Relaxed point defects in In5Te3P3 (Cm)

Each is one defect in a periodic cell, named by the atoms that it adds and removes. Nearby atoms may have rearranged, and its site needn't be the most stable one. Unless it was free, the lattice is the bulk crystal's, which may come from another functional.

One P vacancy (In25P14Te15, charge +3), relaxed in r2SCAN+rVV10:
54
Lattice="9.3759 -6.3679 0.0217 -1.9496 -8.4906 8.2554 -7.4263 -6.3679 -8.2771" pbc="T T T"
P -3.119 -8.553 -7.21
In -1.631 -10.585 -6.739
Te 2.825 -12.64 -6.069
In -4.976 -8.478 -5.448
In -4.802 -4.237 -5.388
P -0.516 -14.795 -4.457
P -0.502 -10.356 -4.46
In 0.793 -7.999 -4.159
In 0.812 -12.578 -4.102
P -3.886 -12.721 -3.167
P -3.931 -8.556 -3.138
P -3.823 -4.173 -3.066
In -2.54 -14.891 -2.925
In -2.407 -10.608 -2.763
In -2.815 -6.393 -2.477
Te 1.844 -17.025 -1.503
Te 1.857 -12.73 -1.488
Te 1.794 -8.463 -1.519
Te 1.745 -4.302 -1.499
In -5.688 -12.763 -1.394
In 3.645 -10.554 -1.35
In -5.729 -8.523 -1.325
In 3.666 -6.362 -1.314
Te -1.434 -18.671 -0.336
Te -1.407 -15.622 -0.346
Te -1.294 -11.212 -0.338
Te 8.04 -7.707 -0.263
Te -1.206 -6.41 -0.328
In -3.713 -14.937 1.073
P -4.892 -12.724 1.086
P 4.554 -10.58 1.055
P -4.79 -8.522 1.054
P 4.45 -6.347 1.131
In -3.352 -10.64 1.393
In 5.939 -8.431 1.424
In -3.412 -6.359 1.37
Te 0.824 -8.515 2.043
Te 0.884 -12.82 2.108
Te 0.792 -4.221 2.086
Te 0.944 -16.976 2.214
In 2.558 -10.619 2.685
In 2.675 -14.856 2.773
In 2.497 -6.372 2.787
P -2.436 -10.839 3.785
P -2.48 -6.429 3.763
In -1.145 -13.186 4.084
In 8.248 -10.621 4.143
In -1.099 -8.631 4.088
P 3.536 -14.875 5.148
P 3.455 -10.623 5.051
In 4.88 -12.727 5.346
In -4.302 -10.555 5.503
Te -0.134 -8.481 6.741
In 1.613 -10.675 6.807

One P vacancy (In25P14Te15, charge -3), relaxed in r2SCAN+rVV10:
54
Lattice="9.3759 -6.3679 0.0217 -1.9496 -8.4906 8.2554 -7.4263 -6.3679 -8.2771" pbc="T T T"
P -2.965 -8.489 -7.233
In -1.572 -10.691 -7
Te 2.81 -12.621 -6.13
In -4.861 -8.428 -5.508
In -4.82 -4.161 -5.358
P -0.628 -10.606 -4.57
P -0.601 -14.858 -4.49
P -0.606 -6.354 -4.486
In 0.774 -12.721 -4.162
In 0.812 -8.493 -4.179
P -3.869 -12.751 -3.122
P -3.954 -8.468 -3.13
P -3.792 -4.086 -3.052
In -2.491 -10.576 -2.77
In -2.52 -6.306 -2.758
In -2.496 -14.938 -2.747
In 3.923 -6.659 -1.877
Te 1.777 -17.018 -1.503
Te 1.791 -12.757 -1.522
Te 1.69 -8.574 -1.504
Te 1.879 -4.387 -1.537
In -5.727 -12.766 -1.374
In 3.65 -10.601 -1.39
In -5.731 -8.517 -1.269
Te -1.438 -19.163 -0.524
Te -1.293 -14.927 -0.285
Te -1.375 -10.646 -0.273
Te -1.299 -6.487 -0.326
Te -1.188 -2.326 -0.209
P 4.42 -6.421 0.891
P -4.94 -12.723 1.078
P 4.469 -10.617 1.06
P 4.299 -14.82 1.238
In 5.934 -8.465 1.343
In -3.487 -6.415 1.323
In -3.482 -14.842 1.365
In -3.547 -10.531 1.433
Te 0.778 -12.668 2.095
Te 0.913 -8.458 2.126
Te 0.926 -4.244 2.108
Te 1.057 -16.746 2.326
In 2.577 -10.618 2.795
In 2.688 -6.359 2.763
In 2.645 -14.44 3.478
P -2.476 -6.362 3.706
P -2.666 -10.572 3.871
In -1.153 -8.519 4.041
In -1.198 -12.653 4.137
In 8.255 -10.605 4.089
P 3.593 -10.743 5.113
In 4.809 -13.209 5.202
In 4.793 -16.414 5.772
Te -0.119 -8.551 6.711
In 1.717 -10.715 6.83

One P vacancy (In25P14Te15, charge +1), relaxed in r2SCAN+rVV10:
54
Lattice="9.3759 -6.3679 0.0217 -1.9496 -8.4906 8.2554 -7.4263 -6.3679 -8.2771" pbc="T T T"
P -3.017 -8.53 -7.182
In -1.469 -10.587 -6.845
Te 2.803 -12.677 -6.11
In -4.941 -8.53 -5.494
In -4.838 -4.204 -5.43
P -0.549 -14.82 -4.471
P -0.382 -10.632 -4.487
P -0.584 -6.363 -4.45
In 0.967 -8.418 -4.208
In 0.968 -12.793 -3.988
P -3.993 -12.735 -3.213
P -3.853 -8.615 -3.211
P -3.854 -4.264 -3.085
In -2.589 -14.841 -2.925
In -2.406 -10.711 -2.94
In -2.522 -6.454 -2.73
Te 1.857 -16.954 -1.558
Te 1.702 -4.26 -1.587
Te 1.816 -8.545 -1.516
Te 2.201 -13.036 -1.399
In -5.845 -12.821 -1.426
In 3.607 -6.341 -1.379
In 3.689 -10.661 -1.295
In -5.214 -8.932 -1.046
Te -1.336 -11.544 -0.42
Te -1.269 -2.071 -0.361
Te -1.41 -14.565 -0.339
Te -1.307 -18.194 -0.191
Te -1.875 -7.158 -0.111
P -5.002 -12.811 1.007
In -3.697 -10.559 0.969
P 4.502 -6.316 1.045
P 4.461 -10.518 1.138
In 5.964 -8.437 1.376
In -3.624 -14.883 1.474
In 5.41 -12.861 1.665
Te 0.766 -4.252 2.008
Te 0.796 -8.448 2.089
Te 0.924 -12.709 2.211
Te 1.234 -16.679 2.263
In 2.54 -6.317 2.705
In 3.13 -14.442 2.782
In 2.527 -10.501 2.805
P -2.703 -10.533 3.478
P 6.791 -12.694 3.864
In -1.235 -12.629 3.985
In -1.244 -8.486 4.032
In 8.242 -10.609 4.105
P 3.464 -10.607 5.166
P 3.61 -14.759 5.29
In -4.421 -10.578 5.422
In 5.005 -12.648 5.683
Te -0.284 -8.543 6.704
In 1.612 -10.623 6.913

One P vacancy (In25P14Te15, charge -1), relaxed in r2SCAN+rVV10:
54
Lattice="9.3759 -6.3679 0.0217 -1.9496 -8.4906 8.2554 -7.4263 -6.3679 -8.2771" pbc="T T T"
P -2.972 -8.464 -7.216
In -1.572 -10.635 -6.963
Te 2.767 -12.634 -6.17
In -4.879 -8.427 -5.504
P -0.571 -10.547 -4.557
P -0.55 -14.842 -4.467
P -0.587 -6.331 -4.483
In 0.797 -12.685 -4.146
In 0.867 -8.433 -4.129
P -3.881 -12.698 -3.137
P -3.966 -8.461 -3.129
P -3.942 -4.286 -3.115
In -2.478 -10.544 -2.782
In -2.489 -6.37 -2.759
In -2.446 -14.807 -2.737
In 6.588 -8.389 -2.535
In 4.205 -6.784 -1.595
Te 2.172 -4.54 -1.618
Te 1.721 -12.775 -1.471
Te 1.801 -8.487 -1.463
Te 1.756 -17.048 -1.444
In -5.722 -12.771 -1.381
In 3.582 -10.654 -1.358
In -5.78 -8.515 -1.319
Te -1.243 -6.475 -0.352
Te -1.282 -15.112 -0.281
Te -1.325 -10.733 -0.296
Te -1.245 -2.398 -0.312
P 4.423 -14.805 1.129
P -4.913 -12.723 1.055
P 4.453 -10.608 1.063
P 4.471 -6.432 1.056
In -3.429 -6.362 1.278
In -3.457 -14.832 1.364
In -3.501 -10.552 1.392
In 5.96 -8.504 1.404
Te 0.747 -8.417 2.111
Te 0.89 -4.232 2.139
Te 0.816 -12.7 2.165
Te 1.168 -16.624 2.431
In 2.494 -10.517 2.723
In -6.802 -12.665 2.787
In 2.597 -6.407 2.783
In 2.936 -14.372 3.289
P 6.828 -12.685 3.727
P -2.742 -10.553 3.886
In -1.245 -8.475 4.13
In -1.201 -12.643 4.188
In 8.254 -10.607 4.155
In 4.631 -12.749 5.098
P 3.467 -10.458 5.057
Te -0.174 -8.534 6.763
In 1.699 -10.649 6.866
Te 5.792 -13.136 7.585

One P vacancy (In25P14Te15, charge -2, atomic moments summing to 0.6 μB), relaxed in r2SCAN+rVV10:
54
Lattice="9.3759 -6.3679 0.0217 -1.9496 -8.4906 8.2554 -7.4263 -6.3679 -8.2771" pbc="T T T"
P -2.978 -8.464 -7.226
In -1.6 -10.655 -6.973
Te 2.777 -12.638 -6.161
In -4.883 -8.446 -5.513
P -0.581 -10.56 -4.571
P -0.57 -14.834 -4.481
P -0.581 -6.344 -4.485
In 0.794 -12.692 -4.141
In 0.863 -8.45 -4.136
P -3.872 -12.702 -3.112
P -3.969 -8.481 -3.136
P -3.877 -4.255 -3.094
In -2.467 -10.55 -2.78
In -2.496 -6.378 -2.766
In -2.453 -14.822 -2.734
In 6.61 -8.235 -2.612
In 4.106 -6.607 -1.694
Te 1.763 -17.033 -1.454
Te 1.753 -12.762 -1.48
Te 1.797 -8.488 -1.481
Te 1.954 -4.416 -1.538
In -5.718 -12.758 -1.365
In 3.619 -10.624 -1.373
In -5.759 -8.512 -1.298
Te -1.283 -15.131 -0.279
Te -1.313 -10.762 -0.301
Te -1.259 -6.535 -0.348
Te -1.277 -2.436 -0.329
P 4.426 -6.424 1.017
P -4.905 -12.721 1.068
P 4.461 -10.604 1.064
P 4.407 -14.819 1.163
In -3.445 -6.37 1.289
In -3.458 -14.837 1.367
In -3.483 -10.545 1.397
In 5.948 -8.472 1.366
Te 0.783 -8.42 2.108
Te 0.886 -4.256 2.14
Te 0.886 -12.762 2.191
Te 1.179 -16.654 2.439
In 2.508 -10.542 2.725
In -6.776 -12.685 2.832
In 2.621 -6.404 2.802
In 2.961 -14.454 3.418
P 6.841 -12.683 3.73
P -2.675 -10.576 3.857
In 8.246 -10.593 4.145
In -1.226 -8.483 4.099
In -1.176 -12.65 4.16
In 4.644 -12.767 5.109
P 3.456 -10.478 5.073
Te -0.171 -8.503 6.747
In 1.659 -10.656 6.861
Te 5.792 -13.156 7.598

One Te vacancy (In25P15Te14, charge +2), relaxed in r2SCAN+rVV10:
54
Lattice="9.3759 -6.3679 0.0217 -1.9496 -8.4906 8.2554 -7.4263 -6.3679 -8.2771" pbc="T T T"
P -2.93 -8.483 -7.205
In -1.486 -10.603 -6.921
Te 2.797 -12.749 -6.161
In -4.866 -8.507 -5.535
P -0.581 -14.851 -4.497
P -0.591 -10.618 -4.505
P -0.517 -6.365 -4.485
In 0.815 -12.732 -4.16
In 0.83 -8.536 -4.135
In -2.656 -6.359 -3.199
P -3.858 -12.731 -3.081
P 5.424 -10.568 -3.13
P -3.948 -8.52 -3.143
In -2.451 -14.865 -2.741
In -2.44 -10.62 -2.737
Te 1.775 -16.997 -1.494
Te 1.705 -12.724 -1.468
Te 1.807 -8.468 -1.494
Te 1.818 -4.265 -1.481
In -5.737 -12.744 -1.382
In 3.59 -10.653 -1.36
In -5.81 -8.455 -1.394
In 3.681 -6.368 -1.352
Te -1.254 -19.317 -0.304
Te -1.239 -14.789 -0.298
Te -1.31 -10.106 -0.3
Te -1.315 -2.65 -0.327
P -4.898 -12.74 1.048
P 4.412 -14.897 1.068
P 4.438 -10.583 1.07
P 4.507 -6.372 1.072
In -3.433 -14.851 1.33
In -3.444 -10.635 1.343
In 5.957 -8.47 1.369
In 5.569 -12.747 1.696
Te 0.808 -16.98 2.069
Te 0.837 -12.712 2.12
Te 0.884 -8.43 2.134
Te 0.883 -4.309 2.119
In -6.838 -12.713 2.726
In 2.505 -14.873 2.821
In 2.538 -10.591 2.825
In 2.658 -6.368 2.844
P 6.902 -12.737 3.816
P -2.543 -10.608 3.752
In -1.121 -12.688 4.144
In 8.267 -10.569 4.122
In -1.107 -8.525 4.117
P 3.543 -14.851 5.133
P 3.542 -10.606 5.151
In 4.969 -16.95 5.528
In 4.956 -12.72 5.55
Te -0.165 -8.513 6.776
In 1.711 -10.607 6.903

One Te vacancy (In25P15Te14, charge -2), relaxed in r2SCAN+rVV10:
54
Lattice="9.3759 -6.3679 0.0217 -1.9496 -8.4906 8.2554 -7.4263 -6.3679 -8.2771" pbc="T T T"
P -2.985 -8.501 -7.201
In -1.523 -10.612 -6.913
Te 2.799 -12.739 -6.137
In -4.817 -8.442 -5.39
In -4.846 -4.259 -5.387
P -0.616 -14.858 -4.514
P -0.62 -10.616 -4.497
P -0.703 -6.374 -4.439
In 0.748 -8.443 -4.198
In 0.786 -12.735 -4.149
P -3.931 -12.734 -3.113
P -3.817 -8.361 -3.08
P -3.828 -4.367 -3.085
In -2.507 -14.87 -2.769
In -2.551 -10.564 -2.783
In 6.826 -8.535 -2.779
In -2.084 -6.341 -2.042
Te 1.756 -16.967 -1.488
Te 1.798 -12.742 -1.515
Te 1.763 -8.483 -1.527
Te 1.744 -4.29 -1.532
In -5.779 -12.736 -1.356
In 3.666 -10.587 -1.374
In -5.698 -8.512 -1.395
In 3.633 -6.379 -1.385
Te -1.31 -19.184 -0.34
Te -1.31 -14.783 -0.326
Te -1.341 -10.363 -0.318
Te -1.347 -2.404 -0.33
In -3.07 -6.375 0.947
P -4.88 -8.437 1.035
P -4.943 -12.763 1.069
P 4.488 -10.678 1.056
P 4.451 -6.368 1.058
In -3.539 -10.601 1.34
In -3.464 -14.874 1.386
In 5.845 -8.529 1.358
Te 0.849 -16.997 2.138
Te 0.849 -12.716 2.117
Te 0.812 -8.45 2.136
Te 0.864 -4.22 2.165
In 2.595 -14.858 2.735
In 2.594 -10.59 2.732
In 2.571 -6.36 2.805
P 6.801 -12.729 3.671
P -2.566 -10.619 3.745
In -1.205 -12.785 4.047
In 8.182 -10.642 4.142
In -1.212 -8.461 4.11
P 3.511 -14.858 5.112
P 3.482 -10.618 5.123
In 4.956 -12.728 5.452
Te -0.181 -8.524 6.759
In 1.666 -10.65 6.901

One Te vacancy (In25P15Te14, charge -1, atomic moments summing to 0.6 μB), relaxed in r2SCAN+rVV10:
54
Lattice="9.3759 -6.3679 0.0217 -1.9496 -8.4906 8.2554 -7.4263 -6.3679 -8.2771" pbc="T T T"
P -2.963 -8.487 -7.199
In -1.49 -10.602 -6.949
Te 2.796 -12.73 -6.155
In -4.829 -8.448 -5.437
In -4.859 -4.249 -5.396
P -0.6 -14.863 -4.49
P -0.608 -10.608 -4.518
P -0.717 -6.36 -4.306
In 0.797 -12.73 -4.157
In 0.755 -8.444 -4.165
P -3.895 -12.742 -3.09
P -3.878 -8.415 -3.098
P -3.877 -4.315 -3.073
In -2.52 -10.574 -2.78
In 6.855 -8.515 -2.754
In -2.462 -14.868 -2.707
In -2.366 -6.369 -2.115
Te 1.724 -17.009 -1.505
Te 1.779 -12.74 -1.51
Te 1.755 -8.45 -1.504
Te 1.802 -4.258 -1.506
In -5.766 -12.74 -1.359
In 3.618 -10.57 -1.359
In -5.761 -8.542 -1.409
In 3.661 -6.371 -1.377
Te -1.288 -19.21 -0.405
Te -1.322 -10.322 -0.317
Te -1.318 -2.434 -0.313
Te -1.315 -14.788 -0.223
In -3.203 -6.386 0.891
P -4.906 -8.466 1.01
P -4.95 -12.747 1.081
P 4.482 -10.662 1.051
P 4.487 -6.368 1.061
In -3.518 -10.607 1.333
In 5.879 -8.525 1.372
In -3.488 -14.85 1.482
Te 0.835 -16.995 2.135
Te 0.831 -12.714 2.13
Te 0.867 -8.456 2.12
Te 0.891 -4.253 2.156
In 2.577 -14.853 2.736
In 2.599 -10.612 2.762
In 2.621 -6.37 2.824
P -2.548 -6.377 3.541
P -2.565 -10.616 3.743
In -1.194 -12.764 4.104
In 8.198 -10.653 4.103
In -1.181 -8.472 4.069
P 3.52 -14.862 5.096
P 3.532 -10.609 5.126
In 4.978 -12.741 5.381
Te -0.176 -8.517 6.732
In 1.71 -10.612 6.893

One In vacancy (In24P15Te15, charge -3), loosely relaxed in r2SCAN+rVV10:
54
Lattice="9.3759 -6.3679 0.0217 -1.9496 -8.4906 8.2554 -7.4263 -6.3679 -8.2771" pbc="T T T"
P -2.964 -8.491 -7.202
In -1.509 -10.634 -6.914
Te 2.815 -12.699 -6.121
In -4.851 -8.46 -5.468
P -0.601 -14.857 -4.499
P -0.583 -10.599 -4.502
P -0.565 -6.364 -4.492
In 0.903 -8.489 -4.247
In 0.807 -12.73 -4.138
P -3.892 -12.712 -3.143
P -3.899 -8.469 -3.125
P -3.89 -4.233 -3.13
In -2.455 -6.334 -2.757
In -2.495 -14.868 -2.742
In -2.452 -10.572 -2.736
Te 1.785 -16.974 -1.493
Te 1.784 -12.76 -1.491
Te 1.791 -8.488 -1.512
In 3.735 -6.375 -1.496
Te 1.786 -4.267 -1.52
In -5.723 -12.721 -1.362
In 3.641 -10.612 -1.357
In -5.658 -8.491 -1.266
Te -1.286 -19.037 -0.316
Te -1.278 -14.87 -0.298
Te -1.305 -10.717 -0.265
Te -1.321 -6.425 -0.274
Te -1.305 -2.149 -0.341
P 4.452 -6.377 1.028
P -4.914 -12.718 1.068
P 4.449 -10.631 1.087
P 4.212 -14.864 1.233
In 5.805 -12.865 1.349
In -3.548 -10.47 1.33
In -3.463 -14.836 1.364
In 5.902 -8.508 1.353
Te 0.854 -4.23 2.15
Te 0.874 -8.512 2.152
Te 1.076 -16.733 2.315
Te 1.036 -12.951 2.301
In 2.535 -18.987 2.803
In 2.528 -10.724 2.805
In 2.585 -6.375 2.781
P 6.788 -12.749 3.775
P -2.58 -10.608 3.752
In -1.091 -12.689 3.997
In 8.193 -10.643 4.146
In -1.186 -8.495 4.086
P 3.393 -14.851 4.826
P 3.548 -10.633 5.141
In 4.843 -16.829 5.494
In 4.856 -12.896 5.53
Te -0.138 -8.497 6.739
In 1.698 -10.647 6.876

One interstitial P atom (In25P16Te15, charge +1), loosely relaxed in r2SCAN+rVV10:
56
Lattice="9.3759 -6.3679 0.0217 -1.9496 -8.4906 8.2554 -7.4263 -6.3679 -8.2771" pbc="T T T"
P -2.892 -8.504 -7.148
In -1.519 -10.651 -6.761
Te -6.503 -6.351 -6.069
In -4.801 -8.495 -5.42
P -0.499 -14.857 -4.428
P -0.504 -10.614 -4.41
P -0.52 -6.362 -4.399
In 0.889 -12.732 -4.052
In 0.898 -8.481 -4.064
P -3.844 -12.718 -3.113
P -3.806 -8.458 -3.101
P -3.901 -4.222 -3.099
In -2.405 -14.819 -2.737
In -2.43 -10.59 -2.72
In 6.897 -8.489 -2.719
In -2.431 -6.307 -2.69
Te 1.979 -16.976 -1.501
Te 1.874 -12.746 -1.407
Te 1.81 -8.498 -1.358
Te 1.824 -4.258 -1.426
In -5.616 -12.759 -1.311
In 3.689 -10.582 -1.273
In -5.604 -8.458 -1.335
In 3.675 -6.39 -1.298
Te -1.379 -19.809 -0.262
Te -1.266 -2.179 -0.278
Te -1.397 -14.105 -0.223
Te -1.245 -10.582 -0.246
Te -1.242 -6.492 -0.233
Te -0.744 -16.968 0.671
P -4.878 -8.492 1.117
P -4.927 -12.709 1.153
P 4.537 -10.616 1.156
P 4.459 -6.388 1.154
In -3.445 -10.605 1.421
In -3.412 -6.373 1.428
In -3.494 -14.838 1.513
In 5.943 -8.481 1.454
Te 0.875 -4.216 2.131
Te 0.953 -12.695 2.244
Te 0.921 -8.542 2.224
P 0.95 -16.958 2.622
In 2.513 -18.98 2.832
In 2.531 -14.955 2.771
In 2.556 -6.354 2.849
In 2.704 -10.604 2.935
P -2.502 -10.612 3.821
P 6.91 -12.751 3.855
In -1.095 -12.719 4.178
In 8.305 -10.624 4.183
In -1.087 -8.513 4.188
P 3.498 -14.887 5.131
P 3.649 -10.617 5.3
In 4.969 -12.815 5.515
Te -0.075 -8.489 6.832
In 1.729 -10.64 6.967

One interstitial P atom (In25P16Te15, charge +3), loosely relaxed in r2SCAN+rVV10:
56
Lattice="9.3759 -6.3679 0.0217 -1.9496 -8.4906 8.2554 -7.4263 -6.3679 -8.2771" pbc="T T T"
P -3.047 -8.517 -7.209
In -1.536 -10.583 -6.888
Te 2.775 -12.67 -6.128
In -4.965 -8.493 -5.524
In -4.797 -4.286 -5.42
P -0.558 -14.851 -4.477
P -0.565 -10.601 -4.491
P -0.581 -6.412 -4.462
In 0.817 -12.72 -4.107
In 0.847 -8.504 -4.096
P -3.963 -8.497 -3.186
P -3.886 -12.717 -3.066
P -3.824 -4.241 -3.091
In -2.51 -14.872 -2.851
In -2.504 -10.577 -2.847
In -2.505 -6.414 -2.771
In 6.896 -8.437 -2.682
Te 1.791 -16.976 -1.488
Te 1.797 -12.714 -1.451
Te 1.841 -8.497 -1.467
In -5.77 -12.741 -1.361
In 3.68 -10.608 -1.375
In -5.756 -8.493 -1.4
Te 1.721 -4.247 -1.442
In 3.618 -6.315 -1.324
Te -1.34 -18.601 -0.333
Te -1.289 -15.142 -0.251
Te -1.311 -6.872 -0.332
Te -1.24 -1.952 -0.277
Te -1.258 -10.355 -0.24
P -1.309 -12.735 0.801
P -4.889 -12.741 1.05
P 4.562 -10.6 1.027
P 4.44 -14.82 1.053
P 4.49 -6.344 1.091
In 5.956 -8.445 1.386
In -3.439 -6.376 1.377
In -3.586 -14.924 1.469
In -3.565 -10.569 1.472
Te 0.793 -4.278 2.074
Te 0.904 -17.024 2.18
Te 0.901 -8.418 2.166
Te 0.834 -12.71 2.259
In 2.68 -10.474 2.717
In 2.628 -14.95 2.805
In 2.616 -6.279 2.832
P 6.854 -12.732 3.789
P -2.548 -10.554 3.807
In 8.247 -10.616 4.139
In -1.276 -12.722 4.199
In -1.108 -8.46 4.155
P 3.468 -10.617 5.119
P 3.502 -14.812 5.173
In 4.937 -12.71 5.478
Te -0.213 -8.458 6.826
In 1.619 -10.596 6.884

One interstitial P atom (In25P16Te15, charge -1), loosely relaxed in r2SCAN+rVV10:
56
Lattice="9.3759 -6.3679 0.0217 -1.9496 -8.4906 8.2554 -7.4263 -6.3679 -8.2771" pbc="T T T"
P -2.914 -8.479 -7.183
In -1.512 -10.611 -6.83
Te -6.426 -6.386 -6.019
In -4.781 -8.537 -5.418
P -0.565 -14.815 -4.501
P -0.534 -6.366 -4.493
P -0.594 -10.609 -4.418
In 0.894 -8.485 -4.183
In 0.844 -12.702 -4.141
P -3.946 -12.693 -3.129
P -3.803 -8.5 -3.089
P -3.802 -4.3 -3.068
In -2.483 -14.76 -2.783
In -2.459 -10.645 -2.69
In 6.899 -8.469 -2.707
In -2.374 -6.369 -2.683
Te 1.825 -16.928 -1.559
Te 1.83 -12.725 -1.484
Te 1.848 -4.266 -1.542
In 3.683 -10.568 -1.355
In -5.679 -8.448 -1.402
In 3.672 -6.447 -1.433
In -5.749 -12.714 -1.343
Te 1.735 -8.522 -1.305
Te -1.33 -19.443 -0.308
Te -1.32 -14.979 -0.344
Te -1.234 -10.755 -0.258
Te -1.244 -2.273 -0.279
Te -1.16 -6.526 -0.243
P -4.833 -8.432 1.017
P -4.925 -12.667 1.084
P 4.507 -10.591 1.088
P 4.467 -6.353 1.055
In -3.382 -6.314 1.34
In -3.463 -14.803 1.371
In -3.429 -10.569 1.362
In 5.939 -8.447 1.369
Te 0.153 -17.617 1.505
Te 0.893 -12.739 2.091
Te 0.905 -4.243 2.073
Te 0.868 -8.511 2.216
In 2.71 -14.765 2.789
In 2.616 -10.635 2.805
In 2.591 -6.37 2.784
In 2.561 -18.932 2.857
P 1.547 -16.72 3.689
P 6.885 -12.691 3.789
P -2.526 -10.587 3.78
In -1.113 -12.714 4.077
In 8.283 -10.561 4.073
In -1.138 -8.466 4.186
P 3.662 -14.737 5.189
P 3.542 -10.539 5.153
In 5 -12.597 5.528
Te -0.153 -8.493 6.846
In 1.724 -10.618 6.922

One interstitial P atom (In25P16Te15, charge -3), loosely relaxed in r2SCAN+rVV10:
56
Lattice="9.3759 -6.3679 0.0217 -1.9496 -8.4906 8.2554 -7.4263 -6.3679 -8.2771" pbc="T T T"
P -2.897 -8.708 -7.189
In -1.492 -10.815 -6.908
Te 2.368 -12.564 -5.982
In -4.693 -7.722 -5.547
P -0.67 -15.003 -4.476
P -0.659 -6.407 -4.504
P -0.711 -10.657 -4.442
In 0.713 -8.547 -4.116
In 0.607 -12.837 -4.001
P -3.807 -12.761 -3.465
P -3.983 -8.365 -3.173
P 5.384 -10.585 -2.977
In -2.53 -14.889 -2.758
In -2.643 -10.546 -2.781
In 6.873 -8.538 -2.651
In -2.53 -6.314 -2.701
In -5.601 -12.845 -1.745
Te 1.923 -17.09 -1.508
Te 1.73 -8.486 -1.482
In 3.639 -6.385 -1.479
Te 1.755 -4.28 -1.469
Te 1.65 -12.73 -1.368
In -5.791 -8.409 -1.408
In 3.553 -10.64 -1.29
Te -0.992 -15.007 -0.494
Te -1.308 -19.08 -0.372
Te -1.587 -10.479 -0.267
Te -1.285 -6.14 -0.259
Te -1.265 -1.933 -0.276
P -4.373 -13.195 0.429
P 4.469 -6.499 0.936
P 4.402 -14.815 1.03
P 4.395 -10.64 1.128
In -3.148 -15.274 1.214
P -6.171 -13.954 1.383
In 5.88 -12.757 1.37
In 5.924 -8.59 1.368
In -3.859 -10.798 1.499
Te 0.687 -16.925 2.141
Te 0.768 -8.434 2.099
Te 0.761 -12.628 2.174
Te 1.005 -3.958 2.277
In 2.521 -6.261 2.549
In 2.471 -14.814 2.702
In -6.253 -11.933 2.819
In 2.501 -10.512 2.835
P 6.834 -12.781 3.776
P -2.594 -10.653 3.791
In -1.226 -12.767 4.148
In 8.277 -10.672 4.105
In -1.167 -8.573 4.193
P 3.506 -14.881 5.033
P 3.438 -10.617 5.174
In 4.893 -12.739 5.472
Te -0.165 -8.476 6.832
In 1.667 -10.626 6.977

One interstitial P atom (In25P16Te15, charge +2, atomic moments summing to 0.5 μB), loosely relaxed in r2SCAN+rVV10:
56
Lattice="9.3759 -6.3679 0.0217 -1.9496 -8.4906 8.2554 -7.4263 -6.3679 -8.2771" pbc="T T T"
P -3.053 -8.52 -7.195
In -1.526 -10.585 -6.892
Te 2.752 -12.668 -6.152
In -4.973 -8.474 -5.51
In -4.859 -4.262 -5.404
P -0.563 -14.849 -4.49
P -0.577 -10.589 -4.492
P -0.576 -6.382 -4.477
In 0.806 -12.715 -4.127
In 0.842 -8.485 -4.119
P -3.981 -8.454 -3.173
P -3.903 -12.71 -3.07
P -3.856 -4.245 -3.081
In -2.519 -14.856 -2.865
In -2.546 -10.549 -2.879
In -2.484 -6.384 -2.763
In -2.436 -2.121 -2.697
Te 1.789 -16.967 -1.497
Te 1.765 -12.709 -1.47
Te 1.838 -8.489 -1.48
Te 1.748 -4.259 -1.502
In -5.786 -12.746 -1.358
In -5.764 -8.471 -1.364
In 3.666 -10.613 -1.338
In 3.642 -6.326 -1.324
Te -1.283 -18.667 -0.273
Te -1.335 -15.063 -0.293
Te -1.321 -10.382 -0.312
Te -1.287 -6.8 -0.323
Te -1.217 -2.097 -0.26
P -1.566 -12.716 0.659
P 4.438 -14.813 1.085
P -4.959 -12.739 1.07
P 4.543 -10.602 1.062
P 4.495 -6.349 1.095
In 5.952 -8.459 1.372
In -3.433 -6.365 1.367
In -3.615 -14.904 1.464
In -3.596 -10.58 1.463
Te 0.82 -4.285 2.081
Te 0.939 -16.935 2.211
Te 0.963 -12.719 2.211
Te 0.938 -8.481 2.18
In 2.688 -10.583 2.811
In 2.612 -6.316 2.828
In 2.667 -14.838 2.91
P 6.857 -12.733 3.791
P -2.528 -10.585 3.784
In -1.16 -12.724 4.082
In 8.25 -10.614 4.126
In -1.11 -8.471 4.122
P 3.516 -10.617 5.185
P 3.59 -14.844 5.251
In 4.985 -12.713 5.543
Te -0.219 -8.475 6.802
In 1.628 -10.604 6.896

One interstitial P atom (In25P16Te15, charge -2, atomic moments summing to 0.6 μB), loosely relaxed in r2SCAN+rVV10:
56
Lattice="9.3759 -6.3679 0.0217 -1.9496 -8.4906 8.2554 -7.4263 -6.3679 -8.2771" pbc="T T T"
P -2.889 -8.698 -7.2
In -1.498 -10.799 -6.896
Te 2.364 -12.659 -6.104
In -4.699 -7.806 -5.54
P -0.645 -14.973 -4.469
P -0.68 -10.632 -4.451
P -0.655 -6.38 -4.493
In 0.724 -8.512 -4.114
In 0.646 -12.797 -4.032
P -3.783 -12.748 -3.45
P -3.956 -8.356 -3.159
P 5.374 -10.566 -2.953
In -2.522 -14.89 -2.765
In -2.612 -10.534 -2.785
In 6.838 -8.493 -2.676
In -2.528 -6.284 -2.703
In -5.582 -12.832 -1.744
Te 1.934 -17.093 -1.513
Te 1.71 -8.474 -1.472
In 3.624 -6.383 -1.474
Te 1.757 -4.265 -1.471
Te 1.654 -12.742 -1.393
In -5.785 -8.417 -1.417
In 3.531 -10.628 -1.275
Te -1.027 -15.201 -0.482
Te -1.294 -19.226 -0.384
Te -1.578 -10.501 -0.253
Te -1.292 -1.968 -0.27
Te -1.281 -6.09 -0.25
P -4.398 -13.166 0.457
P 4.47 -6.486 0.939
P 4.399 -14.814 1.024
P 4.385 -10.649 1.138
In -3.175 -15.241 1.246
P -6.164 -13.971 1.44
In 5.879 -12.76 1.381
In 5.883 -8.59 1.405
In -3.846 -10.775 1.507
Te 0.686 -16.931 2.135
Te 0.743 -12.629 2.142
Te 0.77 -8.426 2.102
Te 1.009 -3.973 2.268
In 2.533 -6.271 2.567
In 2.455 -14.802 2.682
In -6.254 -11.926 2.845
In 2.484 -10.526 2.831
P 6.842 -12.766 3.778
P -2.598 -10.63 3.802
In -1.219 -12.743 4.145
In 8.282 -10.657 4.107
In -1.16 -8.555 4.19
P 3.476 -14.858 5.019
P 3.441 -10.613 5.164
In 4.885 -12.734 5.448
Te -0.137 -8.466 6.824
In 1.674 -10.628 6.968
